Relaxed crystal structures

RuAsS (P21/c), relaxed in HSE06:
{"group": "P2_1/c", "cell": {"a": 5.872, "b": 5.882, "c": 5.921, "beta": 111.08}, "sites": [["Ru", "4e", 0.2151, 0.0059, 0.2023], ["As", "4e", 0.3492, 0.6254, 0.1276], ["S", "4e", 0.1577, 0.1245, 0.8136]]}

IrAsS (P213), relaxed in HSE06:
{"group": "P2_13", "cell": {"a": 5.782}, "sites": [["Ir", "4a", 0.9958, 0.9958, 0.9958], ["As", "4a", 0.6168, 0.6168, 0.6168], ["S", "4a", 0.3878, 0.3878, 0.3878]]}

PtSiS (P213), relaxed in HSE06:
{"group": "P2_13", "cell": {"a": 5.776}, "sites": [["Pt", "4a", 0.0075, 0.0075, 0.0075], ["Si", "4a", 0.6082, 0.6082, 0.6082], ["S", "4a", 0.387, 0.387, 0.387]]}

IrSiS (P21/c), relaxed in HSE06:
{"group": "P2_1/c", "cell": {"a": 5.784, "b": 5.839, "c": 5.852, "beta": 110.11}, "sites": [["Ir", "4e", 0.2228, -0.0021, 0.1991], ["Si", "4e", 0.3556, 0.6262, 0.1189], ["S", "4e", 0.1622, 0.1194, 0.802]]}

IrSiS (P21/c), relaxed in HSE06:
{"group": "P2_1/c", "cell": {"a": 5.821, "b": 5.871, "c": 5.928, "beta": 111.94}, "sites": [["Ir", "4e", 0.2301, 0.0031, 0.2077], ["Si", "4e", 0.1613, 0.1311, 0.8153], ["S", "4e", 0.3377, 0.6125, 0.1331]]}

PtSiS (Pca21), relaxed in HSE06:
{"group": "Pca2_1", "cell": {"a": 5.767, "b": 5.848, "c": 5.718}, "sites": [["Pt", "4a", 0.0097, 0.2414, 0], ["Si", "4a", 0.1086, 0.1314, 0.3892], ["S", "4a", 0.111, 0.641, 0.1043]]}

OsSiS (Pmn21), relaxed in HSE06:
{"group": "Pmn2_1", "cell": {"a": 2.924, "b": 5.184, "c": 5.963}, "sites": [["Os", "2a", 0, 0.2656, 0], ["Si", "2a", 0, 0.0831, 0.359], ["S", "2a", 0, 0.4171, 0.6156]]}

RuSeS (P213), relaxed in HSE06:
{"group": "P2_13", "cell": {"a": 5.768}, "sites": [["Ru", "4a", 0.9922, 0.9922, 0.9922], ["Se", "4a", 0.616, 0.616, 0.616], ["S", "4a", 0.387, 0.387, 0.387]]}

OsAsS (P21/c), relaxed in HSE06:
{"group": "P2_1/c", "cell": {"a": 5.906, "b": 5.893, "c": 5.954, "beta": 111}, "sites": [["Os", "4e", 0.2159, 0.0058, 0.2028], ["As", "4e", 0.3497, 0.626, 0.1261], ["S", "4e", 0.1569, 0.1256, 0.8132]]}

IrSbS (P213), relaxed in HSE06:
{"group": "P2_13", "cell": {"a": 6.036}, "sites": [["Ir", "4a", 0.9868, 0.9868, 0.9868], ["Sb", "4a", 0.6222, 0.6222, 0.6222], ["S", "4a", 0.3842, 0.3842, 0.3842]]}
